Relaxed surfaces of RbTiF4 (P4/nmm)

Miller indices refer to the conventional cell with roughly a = 7.9 Å, c = 6.4 Å. A slab's termination, or an adsorbate's site, needn't be the most stable one. Unless it was free, the lattice is the bulk crystal's, which may come from another functional.

A (201) slab (64 F, 16 Rb and 16 Ti atoms), relaxed in r2SCAN with the first 40 atoms held:
96
Lattice="7.8419 0 0 0 14.6033 0 0 0 28.5711" pbc="T T F"
F 0.396 8.667 12.003
F 3.525 8.667 12.003
F 5.881 2.687 12.296
Rb 1.96 6.407 12.419
F 5.881 9.917 12.408
Ti 0 3.091 12.632
Ti 3.921 3.091 12.632
Rb 5.881 6.741 12.632
Ti 0 10.392 12.632
Ti 3.921 10.392 12.632
Rb 1.96 14.043 12.632
Rb 5.881 14.378 12.845
F 1.96 10.867 12.855
F 1.96 3.494 12.968
F 4.317 12.117 13.26
F 7.446 12.117 13.26
F 4.317 4.39 13.928
F 7.446 4.39 13.928
F 0.066 1.598 14.006
F 3.855 1.598 14.006
F 0.396 6.987 14.643
F 3.525 6.987 14.643
F 3.987 9.779 14.565
F 7.776 9.779 14.565
F 0.396 13.863 15.311
F 3.525 13.863 15.311
F 5.881 7.883 15.604
F 5.881 0.51 15.716
Rb 1.96 11.603 15.726
Ti 0 0.985 15.939
Ti 3.921 0.985 15.939
Rb 1.96 4.636 15.939
Ti 0 8.287 15.939
Ti 3.921 8.287 15.939
Rb 5.881 11.937 15.939
F 1.96 1.46 16.163
Rb 5.881 4.97 16.152
F 1.96 8.69 16.275
F 4.317 2.71 16.568
F 7.446 2.71 16.568
F 0.254 11.079 8.202
F 3.667 11.079 8.202
F 4.007 14.126 8.171
F 7.756 14.126 8.171
F 0.317 3.587 8.405
F 3.604 3.587 8.405
Rb 1.961 1.246 8.817
F 5.881 12.28 9.145
F 5.881 4.783 9.211
Rb 5.881 9.461 9.215
Rb 5.881 1.245 9.3
F 4.171 6.956 9.251
F 7.592 6.956 9.251
Ti 0 12.584 9.304
Ti 3.921 12.584 9.304
Ti 3.925 5.103 9.384
Ti 7.838 5.103 9.384
Rb 1.961 9.239 9.458
F 1.96 12.868 9.581
F 1.96 5.468 9.665
F 0.052 11.027 10.739
F 3.869 11.027 10.739
F 4.194 13.779 10.778
F 7.569 13.779 10.778
F 0.406 2.003 11.173
F 3.515 2.003 11.173
F 4.056 4.742 11.317
F 7.707 4.742 11.317
F 0.135 6.635 17.254
F 3.786 6.635 17.254
F 4.327 9.374 17.398
F 7.436 9.374 17.398
F 3.973 0.35 17.832
F 7.79 0.35 17.832
F 0.273 12.201 17.793
F 3.648 12.201 17.793
F 5.881 5.909 18.906
F 5.881 13.112 18.99
Rb 5.881 2.138 19.113
Ti 0.004 6.274 19.187
Ti 3.917 6.274 19.187
F 0.25 4.421 19.32
F 3.671 4.421 19.32
Rb 1.96 10.132 19.271
Ti 0 13.396 19.268
Ti 3.921 13.396 19.268
Rb 1.961 1.916 19.356
F 1.96 6.594 19.361
F 1.96 13.701 19.426
Rb 5.881 10.131 19.754
F 4.238 7.79 20.166
F 7.525 7.79 20.166
F 4.175 0.298 20.369
F 7.588 0.298 20.369
F 0.086 11.854 20.4
F 3.835 11.854 20.4

A (001) slab (32 F, 8 Rb and 8 Ti atoms), relaxed in r2SCAN with the first 12 atoms held:
48
Lattice="7.8419 0 0 0 7.8419 0 0 0 28.2191" pbc="T T F"
F 4.317 4.317 12.822
F 7.446 4.317 12.822
F 4.317 7.446 12.822
F 7.446 7.446 12.822
Rb 1.96 1.96 13.713
Rb 5.881 1.96 14.11
Rb 1.96 5.881 14.11
Rb 5.881 5.881 14.506
F 0.396 0.396 15.397
F 3.525 0.396 15.397
F 0.396 3.525 15.397
F 3.525 3.525 15.397
Rb 1.96 5.881 8.57
Rb 5.881 5.881 8.687
F 0.277 0.125 9.165
F 3.644 0.125 9.165
F 0.277 3.796 9.165
F 3.644 3.796 9.165
F 5.881 0.04 10.6
F 5.881 3.881 10.6
F 0.047 5.881 10.653
F 3.874 5.881 10.653
Ti 3.932 0.021 11.024
Ti 7.831 0.021 11.024
Ti 3.932 3.9 11.024
Ti 7.831 3.9 11.024
F 3.977 1.96 11.522
F 7.786 1.96 11.522
F 1.961 3.945 11.478
F 1.96 7.817 11.478
F 5.881 0.024 16.741
F 5.881 3.897 16.741
F 0.056 5.881 16.697
F 3.865 5.881 16.697
Ti 0.011 3.942 17.195
Ti 3.91 3.942 17.195
Ti 0.011 7.821 17.195
Ti 3.91 7.821 17.195
F 3.968 1.96 17.566
F 7.795 1.96 17.566
F 1.96 3.961 17.62
F 1.961 7.801 17.62
F 4.198 4.046 19.054
F 7.565 4.046 19.054
F 4.198 7.717 19.054
F 7.565 7.717 19.054
Rb 1.96 1.96 19.532
Rb 5.881 1.96 19.649

A (101) slab (48 F, 12 Rb and 12 Ti atoms), relaxed in r2SCAN with the first 33 atoms held:
72
Lattice="7.8419 0 0 0 9.9718 0 0 0 30.8291" pbc="T T F"
F 1.96 7.984 12.395
F 0.396 3.73 12.794
F 3.525 3.73 12.794
Rb 1.96 1.082 13.237
F 4.317 9.028 13.191
F 7.446 9.028 13.191
Rb 5.881 1.327 13.549
F 3.987 6.39 13.647
F 7.776 6.39 13.647
F 5.881 4.256 13.998
Ti 0 4.526 14.448
Ti 3.921 4.526 14.448
F 1.96 4.796 14.899
F 0.066 2.662 15.25
F 3.855 2.662 15.25
Rb 1.96 7.725 15.347
F 0.396 0.024 15.705
F 3.525 0.024 15.705
Rb 5.881 7.97 15.659
F 4.317 5.322 16.103
F 7.446 5.322 16.103
F 5.881 1.068 16.502
Ti 0 1.442 16.87
Ti 3.921 1.442 16.87
F 1.96 1.816 17.239
F 0.396 7.535 17.638
F 3.525 7.535 17.638
F 4.317 2.861 18.035
F 7.446 2.861 18.035
Rb 1.96 4.887 18.081
Rb 5.881 5.132 18.393
F 3.987 0.223 18.491
F 7.776 0.223 18.491
F 0.219 9.798 8.069
F 3.702 9.798 8.069
Rb 5.881 8.052 8.737
Rb 1.961 7.868 8.856
F 3.991 2.786 9.08
F 7.772 2.786 9.08
F 5.881 0.744 9.274
Ti 3.931 0.932 9.599
Ti 7.832 0.932 9.599
F 1.961 1.003 9.957
Rb 1.961 3.948 10.526
F 0.006 8.937 10.489
F 3.915 8.937 10.489
F 0.358 6.293 10.705
F 3.563 6.293 10.705
Rb 5.881 3.931 10.912
F 4.217 1.5 11.389
F 7.546 1.5 11.389
F 5.881 7.244 11.622
Ti 3.937 7.632 12.023
Ti 7.826 7.632 12.023
F 5.882 8.062 18.842
Ti 3.928 8.325 19.311
Ti 7.835 8.325 19.311
F 1.961 8.51 19.665
F 3.945 6.415 20.121
F 7.818 6.415 20.122
Rb 5.882 1.643 20.323
Rb 1.961 1.248 20.474
F 0.288 3.455 20.887
F 3.634 3.454 20.889
F 4.268 9.245 20.888
F 7.495 9.245 20.889
F 5.882 4.793 21.243
Ti 3.926 5.159 21.674
Ti 7.837 5.159 21.674
F 1.961 5.453 21.656
F 4.193 5.522 23.383
F 7.572 5.517 23.384

A (100) slab (32 F, 8 Rb and 8 Ti atoms, net moment 2 μB), relaxed in r2SCAN with the first 20 atoms held:
48
Lattice="6.1595 0 0 0 7.8419 0 0 0 31.5839" pbc="T T F"
F 1.792 0.396 13.435
F 1.792 3.525 13.435
Ti 0 0 13.831
Ti 0 3.921 13.831
F 0.521 5.881 13.765
F 5.638 1.96 13.898
F 4.367 4.317 14.228
F 4.367 7.446 14.228
F 0.521 0.066 15.792
Rb 3.08 1.96 15.792
F 0.521 3.855 15.792
Rb 2.683 5.881 15.792
F 4.367 4.317 17.356
F 4.367 7.446 17.356
F 5.638 1.96 17.686
Ti 0 0 17.752
Ti 0 3.921 17.752
F 0.521 5.881 17.819
F 1.792 0.396 18.149
F 1.792 3.525 18.149
F 0.511 4.287 8.044
Rb 2.773 5.798 8.086
F 4.974 7.566 8.751
F 4.439 4.652 9.75
F 1.949 0.458 9.896
F 5.819 2.083 9.885
Ti 0.078 4.091 9.904
Ti 0.119 0.139 9.958
F 0.665 6.061 10.132
F 1.84 3.754 10.456
Rb 3.475 2.05 11.708
F 5.603 0.001 11.818
F 5.653 3.977 11.915
Rb 3.083 5.776 12.034
Rb 3.515 1.947 19.616
F 5.663 7.7 19.685
F 5.624 4.027 19.766
Rb 3.084 6.031 19.819
F 1.876 0.391 21.066
F 5.687 1.941 21.541
F 1.929 3.435 21.567
Ti 0.111 3.881 21.633
F 0.623 5.814 21.61
Ti 0.118 7.808 21.684
F 4.476 7.34 21.982
F 5.013 4.078 22.924
Rb 3.209 1.487 23.344
F 0.71 0.342 23.46
